Relaxed structures from a DFT study of CO2 adsorbed on Ir(211)

They can include metastable forms and reference structures, such as a clean host or a free molecule. Learned potentials proposed many of the starting structures, and made any amorphous part.

A slab (CIr72O2), relaxed in rev-vdW-DF2 with the first 36 atoms held:
75
Lattice="10.5678 0 0 -2.1136 10.3543 0 0 0 25" pbc="T T F"
Ir 9.511 0.863 6
Ir 7.397 2.589 6
Ir 5.284 4.314 6
Ir 3.17 6.04 6
Ir 1.057 7.766 6
Ir -1.057 9.492 6
Ir 3.523 0 6.788
Ir 1.409 1.726 6.788
Ir -0.705 3.451 6.788
Ir 7.75 5.177 6.788
Ir 5.636 6.903 6.788
Ir 3.523 8.629 6.788
Ir 5.988 0.863 7.575
Ir 3.875 2.589 7.575
Ir 1.761 4.314 7.575
Ir -0.352 6.04 7.575
Ir 8.102 7.766 7.575
Ir 5.988 9.492 7.575
Ir 0 0 8.363
Ir 8.454 1.726 8.363
Ir 6.341 3.451 8.363
Ir 4.227 5.177 8.363
Ir 2.114 6.903 8.363
Ir 0 8.629 8.363
Ir 2.466 0.863 9.151
Ir 0.352 2.589 9.151
Ir 8.806 4.314 9.151
Ir 6.693 6.04 9.151
Ir 4.579 7.766 9.151
Ir 2.466 9.492 9.151
Ir 7.045 0 9.938
Ir 4.932 1.726 9.938
Ir 2.818 3.451 9.938
Ir 0.705 5.177 9.938
Ir -1.409 6.903 9.938
Ir 7.045 8.629 9.938
Ir 9.498 0.845 10.72
Ir 7.383 2.57 10.717
Ir 5.273 4.299 10.719
Ir 3.154 6.02 10.719
Ir 1.035 7.745 10.718
Ir -1.072 9.471 10.717
Ir 1.394 1.7 11.457
Ir 9.843 3.426 11.454
Ir 7.733 5.153 11.454
Ir 5.617 6.878 11.454
Ir 3.497 8.599 11.459
Ir 1.386 10.331 11.457
Ir 3.89 2.596 12.239
Ir 5.989 0.871 12.258
Ir 1.773 4.312 12.275
Ir -0.329 6.037 12.288
Ir 8.112 7.769 12.258
Ir 5.994 9.498 12.253
Ir 0.001 0.004 13.149
Ir 6.346 3.454 13.148
Ir 4.226 5.175 13.143
Ir 2.113 6.906 13.125
Ir 0.002 8.633 13.145
Ir 8.45 1.729 13.15
Ir 2.456 0.845 13.78
Ir 0.325 2.557 13.771
Ir 8.805 4.312 13.774
Ir 6.67 6.029 13.774
Ir 4.574 7.757 13.776
Ir 2.456 9.482 13.778
Ir 4.88 1.655 14.497
Ir 9.074 6.849 14.503
Ir 6.987 8.558 14.501
Ir 4.872 10.281 14.499
Ir 2.732 3.392 14.553
Ir 0.639 5.126 14.556
C 2.416 4.237 16.395
O 1.427 5.097 16.443
O 3.143 3.864 17.291

A slab (CIr72O2), relaxed in rev-vdW-DF2 with the first 36 atoms held:
75
Lattice="10.5678 0 0 -2.1136 10.3543 0 0 0 25" pbc="T T F"
Ir 9.511 0.863 6
Ir 7.397 2.589 6
Ir 5.284 4.314 6
Ir 3.17 6.04 6
Ir 1.057 7.766 6
Ir -1.057 9.492 6
Ir 3.523 0 6.788
Ir 1.409 1.726 6.788
Ir -0.705 3.451 6.788
Ir 7.75 5.177 6.788
Ir 5.636 6.903 6.788
Ir 3.523 8.629 6.788
Ir 5.988 0.863 7.575
Ir 3.875 2.589 7.575
Ir 1.761 4.314 7.575
Ir -0.352 6.04 7.575
Ir 8.102 7.766 7.575
Ir 5.988 9.492 7.575
Ir 0 0 8.363
Ir 8.454 1.726 8.363
Ir 6.341 3.451 8.363
Ir 4.227 5.177 8.363
Ir 2.114 6.903 8.363
Ir 0 8.629 8.363
Ir 2.466 0.863 9.151
Ir 0.352 2.589 9.151
Ir 8.806 4.314 9.151
Ir 6.693 6.04 9.151
Ir 4.579 7.766 9.151
Ir 2.466 9.492 9.151
Ir 7.045 0 9.938
Ir 4.932 1.726 9.938
Ir 2.818 3.451 9.938
Ir 0.705 5.177 9.938
Ir -1.409 6.903 9.938
Ir 7.045 8.629 9.938
Ir 9.505 0.849 10.704
Ir 7.38 2.569 10.718
Ir 5.267 4.29 10.719
Ir 3.155 6.025 10.711
Ir 1.044 7.751 10.716
Ir -1.07 9.471 10.715
Ir 5.614 6.878 11.444
Ir 1.395 1.703 11.455
Ir 9.83 3.434 11.478
Ir 7.717 5.135 11.465
Ir 3.501 8.605 11.456
Ir 1.385 10.324 11.454
Ir 1.77 4.32 12.248
Ir 8.108 7.764 12.249
Ir 5.992 9.502 12.245
Ir 5.989 0.87 12.262
Ir 3.889 2.588 12.263
Ir -0.364 6.03 12.269
Ir 8.477 1.698 13.097
Ir 4.233 5.186 13.138
Ir 2.115 6.9 13.133
Ir 0.006 8.627 13.131
Ir -2.112 10.353 13.133
Ir 6.363 3.449 13.297
Ir 2.46 0.852 13.782
Ir 0.355 2.566 13.776
Ir 8.825 4.33 13.84
Ir 6.672 6.085 13.772
Ir 4.564 7.745 13.772
Ir 2.445 9.486 13.781
Ir 2.744 3.395 14.496
Ir 0.69 5.114 14.503
Ir 9.111 6.882 14.505
Ir 6.991 8.578 14.495
Ir 4.885 10.244 14.489
Ir 4.836 1.631 14.562
C 6.797 3.277 15.274
O 7.904 3.732 15.703
O 5.966 2.644 16.018

A slab (CIr72O2), relaxed in rev-vdW-DF2 with the first 36 atoms held:
75
Lattice="10.5678 0 0 -2.1136 10.3543 0 0 0 25" pbc="T T F"
Ir 9.511 0.863 6
Ir 7.397 2.589 6
Ir 5.284 4.314 6
Ir 3.17 6.04 6
Ir 1.057 7.766 6
Ir -1.057 9.492 6
Ir 3.523 0 6.788
Ir 1.409 1.726 6.788
Ir -0.705 3.451 6.788
Ir 7.75 5.177 6.788
Ir 5.636 6.903 6.788
Ir 3.523 8.629 6.788
Ir 5.988 0.863 7.575
Ir 3.875 2.589 7.575
Ir 1.761 4.314 7.575
Ir -0.352 6.04 7.575
Ir 8.102 7.766 7.575
Ir 5.988 9.492 7.575
Ir 0 0 8.363
Ir 8.454 1.726 8.363
Ir 6.341 3.451 8.363
Ir 4.227 5.177 8.363
Ir 2.114 6.903 8.363
Ir 0 8.629 8.363
Ir 2.466 0.863 9.151
Ir 0.352 2.589 9.151
Ir 8.806 4.314 9.151
Ir 6.693 6.04 9.151
Ir 4.579 7.766 9.151
Ir 2.466 9.492 9.151
Ir 7.045 0 9.938
Ir 4.932 1.726 9.938
Ir 2.818 3.451 9.938
Ir 0.705 5.177 9.938
Ir -1.409 6.903 9.938
Ir 7.045 8.629 9.938
Ir 9.496 0.845 10.717
Ir 7.383 2.572 10.72
Ir 5.267 4.295 10.717
Ir 3.155 6.014 10.718
Ir 1.04 7.746 10.719
Ir -1.07 9.478 10.719
Ir 1.389 1.705 11.454
Ir 9.843 3.427 11.455
Ir 7.728 5.157 11.457
Ir 5.618 6.876 11.457
Ir 3.499 8.597 11.459
Ir 1.388 10.331 11.454
Ir 8.106 7.782 12.239
Ir 5.994 0.87 12.253
Ir 3.876 2.599 12.258
Ir 1.754 4.337 12.289
Ir -0.357 6.052 12.275
Ir 5.997 9.494 12.258
Ir 0.002 0.006 13.148
Ir 6.345 3.454 13.149
Ir 4.231 5.18 13.145
Ir 2.117 6.903 13.125
Ir -0.002 8.627 13.143
Ir 8.458 1.723 13.15
Ir 2.46 0.838 13.774
Ir 0.35 2.587 13.774
Ir 8.781 4.282 13.771
Ir 6.678 6.028 13.78
Ir 4.572 7.755 13.778
Ir 2.459 9.485 13.776
Ir 4.874 1.655 14.501
Ir 2.783 3.358 14.503
Ir 6.987 8.564 14.497
Ir 4.872 10.281 14.499
Ir 0.668 5.103 14.556
Ir 9.119 6.808 14.554
O 0.466 5.846 16.45
C -0.574 6.645 16.401
O -1.091 7.274 17.3

A slab (CIr72O2), relaxed in rev-vdW-DF2 with the first 36 atoms held:
75
Lattice="10.5678 0 0 -2.1136 10.3543 0 0 0 25" pbc="T T F"
Ir 9.511 0.863 6
Ir 7.397 2.589 6
Ir 5.284 4.314 6
Ir 3.17 6.04 6
Ir 1.057 7.766 6
Ir -1.057 9.492 6
Ir 3.523 0 6.788
Ir 1.409 1.726 6.788
Ir -0.705 3.451 6.788
Ir 7.75 5.177 6.788
Ir 5.636 6.903 6.788
Ir 3.523 8.629 6.788
Ir 5.988 0.863 7.575
Ir 3.875 2.589 7.575
Ir 1.761 4.314 7.575
Ir -0.352 6.04 7.575
Ir 8.102 7.766 7.575
Ir 5.988 9.492 7.575
Ir 0 0 8.363
Ir 8.454 1.726 8.363
Ir 6.341 3.451 8.363
Ir 4.227 5.177 8.363
Ir 2.114 6.903 8.363
Ir 0 8.629 8.363
Ir 2.466 0.863 9.151
Ir 0.352 2.589 9.151
Ir 8.806 4.314 9.151
Ir 6.693 6.04 9.151
Ir 4.579 7.766 9.151
Ir 2.466 9.492 9.151
Ir 7.045 0 9.938
Ir 4.932 1.726 9.938
Ir 2.818 3.451 9.938
Ir 0.705 5.177 9.938
Ir -1.409 6.903 9.938
Ir 7.045 8.629 9.938
Ir 9.496 0.846 10.72
Ir 7.38 2.57 10.717
Ir 5.268 4.288 10.717
Ir 3.153 6.02 10.719
Ir 1.043 7.752 10.719
Ir -1.072 9.473 10.717
Ir 1.388 1.701 11.454
Ir 9.841 3.431 11.456
Ir 7.731 5.15 11.457
Ir 5.612 6.871 11.459
Ir 3.501 8.604 11.454
Ir 1.388 10.333 11.454
Ir -0.349 6.056 12.239
Ir 5.989 0.873 12.257
Ir 3.866 2.611 12.288
Ir 1.756 4.325 12.274
Ir 8.109 7.768 12.257
Ir 5.993 9.498 12.253
Ir 8.457 1.727 13.148
Ir 6.343 3.454 13.145
Ir 4.23 5.177 13.124
Ir 2.111 6.901 13.143
Ir 0.001 8.634 13.147
Ir -2.111 10.351 13.149
Ir 2.463 0.861 13.774
Ir 0.326 2.555 13.771
Ir 8.79 4.301 13.78
Ir 6.684 6.028 13.777
Ir 4.571 7.758 13.775
Ir 2.458 9.466 13.774
Ir 4.895 1.632 14.503
Ir 9.1 6.837 14.496
Ir 6.984 8.555 14.498
Ir 4.873 10.283 14.501
Ir 2.78 3.377 14.556
Ir 0.661 5.081 14.551
O 2.59 4.139 16.445
C 1.549 4.937 16.396
O 1.037 5.574 17.291

A slab (CIr72O2), relaxed in rev-vdW-DF2 with the first 36 atoms held:
75
Lattice="10.5678 0 0 -2.1136 10.3543 0 0 0 25" pbc="T T F"
Ir 9.511 0.863 6
Ir 7.397 2.589 6
Ir 5.284 4.314 6
Ir 3.17 6.04 6
Ir 1.057 7.766 6
Ir -1.057 9.492 6
Ir 3.523 0 6.788
Ir 1.409 1.726 6.788
Ir -0.705 3.451 6.788
Ir 7.75 5.177 6.788
Ir 5.636 6.903 6.788
Ir 3.523 8.629 6.788
Ir 5.988 0.863 7.575
Ir 3.875 2.589 7.575
Ir 1.761 4.314 7.575
Ir -0.352 6.04 7.575
Ir 8.102 7.766 7.575
Ir 5.988 9.492 7.575
Ir 0 0 8.363
Ir 8.454 1.726 8.363
Ir 6.341 3.451 8.363
Ir 4.227 5.177 8.363
Ir 2.114 6.903 8.363
Ir 0 8.629 8.363
Ir 2.466 0.863 9.151
Ir 0.352 2.589 9.151
Ir 8.806 4.314 9.151
Ir 6.693 6.04 9.151
Ir 4.579 7.766 9.151
Ir 2.466 9.492 9.151
Ir 7.045 0 9.938
Ir 4.932 1.726 9.938
Ir 2.818 3.451 9.938
Ir 0.705 5.177 9.938
Ir -1.409 6.903 9.938
Ir 7.045 8.629 9.938
Ir 9.499 0.844 10.714
Ir 7.387 2.569 10.707
Ir 5.271 4.299 10.723
Ir 3.153 6.026 10.707
Ir 1.041 7.75 10.714
Ir -1.068 9.478 10.708
Ir 9.846 3.424 11.45
Ir 3.499 8.607 11.449
Ir 1.389 1.699 11.457
Ir 7.719 5.147 11.468
Ir 5.613 6.867 11.467
Ir 1.387 10.33 11.457
Ir 3.868 2.58 12.243
Ir -0.348 6.047 12.248
Ir 5.995 9.497 12.248
Ir 5.982 0.882 12.255
Ir 1.782 4.311 12.255
Ir 8.097 7.759 12.272
Ir -0.001 0.008 13.138
Ir 8.441 1.737 13.123
Ir 2.127 6.892 13.123
Ir 0.008 8.63 13.138
Ir 6.339 3.451 13.233
Ir 4.228 5.176 13.232
Ir 2.433 0.824 13.771
Ir 0.347 2.571 13.776
Ir 8.836 4.295 13.775
Ir 6.736 6.093 13.831
Ir 4.554 7.791 13.775
Ir 2.45 9.482 13.776
Ir 4.91 1.597 14.547
Ir 2.697 3.405 14.547
Ir 0.65 5.108 14.494
Ir 9.166 6.841 14.502
Ir 6.983 8.624 14.502
Ir 4.875 10.287 14.494
C 5.294 4.323 14.924
O 4.546 3.41 15.637
O 5.981 5.166 15.61
